Relaxed surfaces of HfGeSe4 (P21/c)

Miller indices refer to the conventional cell with roughly a = 7.3 Å, b = 6.8 Å, c = 13.5 Å, beta = 93.3°. A slab's termination, or an adsorbate's site, needn't be the most stable one. Unless it was free, the lattice is the bulk crystal's, which may come from another functional.

A (011) slab (8 Ge, 8 Hf and 32 Se atoms), relaxed in r2SCAN+rVV10:
48
Lattice="7.2388 0 0 -0.6588 14.5736 0 0 0 26.8794" pbc="T T F"
Se 6.863 0.149 7.485
Se 2.396 14.296 8.016
Se 2.042 9.038 8.319
Ge 5.026 0.742 8.784
Se 4.782 3.102 8.839
Se 5.688 8.512 9.203
Hf 1.095 0.083 9.658
Se -0.034 11.894 9.707
Se 1.263 2.744 9.925
Hf 0.863 7.586 10.039
Ge 1.875 10.569 10.106
Se 2.736 5.821 10.295
Se 3.817 11.773 10.499
Ge 4.663 7.05 10.811
Se 5.869 0.25 11.01
Hf 5.99 2.87 11.048
Se 6.561 5.612 11.049
Hf 5.705 10.258 11.353
Se 1.027 9.206 11.971
Se 1.634 14.407 11.992
Ge 2.209 2.149 12.059
Se 4.526 8.432 12.712
Se 4.112 3.283 12.784
Se 0.319 2.787 13.41
Se 6.261 11.786 13.47
Se 2.468 11.29 14.095
Se 2.054 6.141 14.167
Ge 4.371 12.424 14.821
Se 4.946 0.167 14.887
Se 5.553 5.367 14.908
Hf 0.875 4.315 15.526
Se 0.019 8.961 15.83
Hf 0.59 11.703 15.832
Se 0.711 14.324 15.869
Ge 1.917 7.523 16.069
Se 2.763 2.8 16.38
Se 3.844 8.753 16.585
Ge 4.705 4.005 16.773
Hf 5.718 6.988 16.841
Se 5.317 11.829 16.954
Se 6.615 2.68 17.172
Hf 5.485 14.491 17.222
Se 0.892 6.062 17.677
Se 1.798 11.472 18.04
Ge 1.554 13.831 18.096
Se 4.538 5.536 18.56
Se 4.184 0.277 18.864
Se -0.283 14.425 19.394

A (010) slab (8 Ge, 8 Hf and 32 Se atoms), relaxed in r2SCAN+rVV10:
48
Lattice="7.2388 0 0 -0.6588 12.9445 0 0 0 29.4262" pbc="T T F"
Se 2.063 5.708 7.642
Se -0.036 8.967 7.626
Se 3.787 9.138 8.282
Ge 1.815 7.9 8.524
Se 5.7 5.564 8.661
Hf 5.721 8.128 9.637
Hf 0.895 5.176 9.821
Ge 4.673 5.073 10.776
Se 1.016 7.481 10.816
Se 4.835 0.699 10.866
Se 2.757 3.726 10.883
Se 6.232 10.461 10.991
Se 6.585 3.902 11.658
Se 4.558 7.174 11.784
Se 2.415 10.277 11.76
Ge 4.341 11.559 11.924
Se 1.321 0.818 12.019
Hf 6.059 1.542 12.942
Hf 0.508 11.336 13.15
Se 5.251 12.081 14.097
Ge 2.244 1.343 14.185
Se 2.05 5.718 14.193
Se 4.167 2.656 14.314
Se 0.003 8.913 14.326
Se 0.332 2.441 15.1
Se 3.838 9.128 15.112
Ge 1.915 7.815 15.242
Se 1.721 12.191 15.233
Se 5.58 5.609 15.329
Hf 0.837 4.864 16.276
Hf 5.73 8.014 16.484
Se 0.992 7.29 17.407
Ge 4.671 5.087 17.503
Se 4.888 0.701 17.642
Se 2.744 3.805 17.667
Se 6.255 10.374 17.768
Se 6.561 3.988 18.435
Se 2.428 10.198 18.543
Se 1.345 1.009 18.61
Se 4.506 7.171 18.56
Ge 4.343 11.546 18.65
Hf 0.566 11.648 19.605
Hf 6.051 1.655 19.789
Se 5.371 12.036 20.765
Ge 2.144 1.428 20.902
Se 4.117 2.666 21.145
Se 0.293 2.495 21.8
Se 1.733 12.181 21.784

A (001) slab (4 Ge, 4 Hf and 16 Se atoms), relaxed in r2SCAN+rVV10:
24
Lattice="6.6954 0 0 0 7.2388 0 0 0 26.8003" pbc="T T F"
Se 2.143 3.101 7.413
Se 1.479 6.922 7.472
Ge 2.288 5.083 8.676
Hf 3.158 1.171 8.811
Se 5.43 2.304 9.343
Se 4.424 6.008 9.323
Se 1.2 4.84 10.784
Se 2.237 1.322 11.18
Ge 4.512 2.197 11.492
Hf 3.234 5.994 11.742
Se 5.43 0.321 12.635
Se 4.676 4.124 12.775
Se 1.328 2.785 14.026
Se 2.082 6.589 14.166
Hf 6.582 0.916 15.058
Ge 1.165 4.712 15.309
Se 5.585 5.588 15.621
Se 4.547 2.07 16.016
Se 1.076 0.902 17.477
Se 2.082 4.606 17.458
Hf 6.506 5.738 17.989
Ge 5.636 1.826 18.124
Se 4.826 7.226 19.329
Se 5.49 3.808 19.387

A (012) slab (12 Ge, 12 Hf and 48 Se atoms), relaxed in r2SCAN+rVV10 with the first 41 atoms held:
72
Lattice="7.2388 0 0 -0.6588 18.6245 0 0 0 31.893" pbc="T T F"
Se 5.911 1.076 11.988
Se 2.044 10.376 12.153
Se 2.373 0.319 12.873
Hf 6.065 3.582 12.946
Se 5.582 9.466 12.879
Hf 0.844 8.286 12.996
Se 2.747 6.538 13.182
Se 6.247 15.99 13.326
Ge 2.238 2.531 13.651
Se 2.417 15.288 13.726
Se 6.577 6.115 13.87
Ge 4.672 7.546 14.022
Ge 1.908 11.078 14.39
Se 0.003 12.509 14.542
Se 4.163 3.336 14.686
Ge 4.342 16.093 14.762
Se 0.333 2.634 15.086
Se 3.833 12.086 15.23
Hf 5.736 10.339 15.416
Se 0.998 9.159 15.533
Hf 0.515 15.043 15.466
Se 4.207 18.305 15.539
Se 4.537 8.248 16.259
Se 0.669 17.549 16.425
Se 5.253 14.886 16.641
Se 2.044 5.562 16.807
Se 5.582 4.652 17.533
Se 1.714 14.13 17.527
Hf 0.844 3.472 17.649
Hf 5.407 17.392 17.6
Se 2.747 1.724 17.836
Se 6.247 11.176 17.98
Ge 1.579 16.342 18.304
Se 2.417 10.474 18.379
Se 6.577 1.301 18.524
Ge 4.672 2.732 18.675
Ge 1.908 6.264 19.044
Se 0.003 7.696 19.195
Se 3.504 17.147 19.34
Ge 4.342 11.279 19.415
Se -0.326 16.445 19.74
Se 2.089 14.943 7.592
Se 5.749 14.198 8.234
Se 2.839 11.245 8.513
Se 6.963 2.146 8.681
Hf 0.915 12.977 8.783
Se 3.113 1.555 9.035
Se 6.668 10.825 9.053
Ge 4.819 12.25 9.305
Ge 1.919 15.853 9.746
Se 0.024 17.276 9.854
Ge 5.098 2.269 10.066
Se 3.845 16.898 10.521
Hf 1.162 1.263 10.711
Hf 5.719 15.158 10.77
Se 4.865 4.491 10.908
Se 1.033 14.002 11.101
Se 4.574 13.015 11.542
Se 1.328 3.747 11.802
Hf 5.727 5.512 19.865
Se 3.812 7.255 19.988
Hf 0.564 10.282 20.147
Se 0.945 4.4 20.226
Se 4.235 13.469 20.23
Se 4.551 3.519 20.916
Se 0.566 12.817 20.965
Se 5.259 9.945 21.258
Hf 5.384 12.305 22.231
Se 1.716 9.512 22.264
Ge 1.469 11.792 22.952
Se 3.466 12.543 23.944
Se -0.363 12.124 24.366
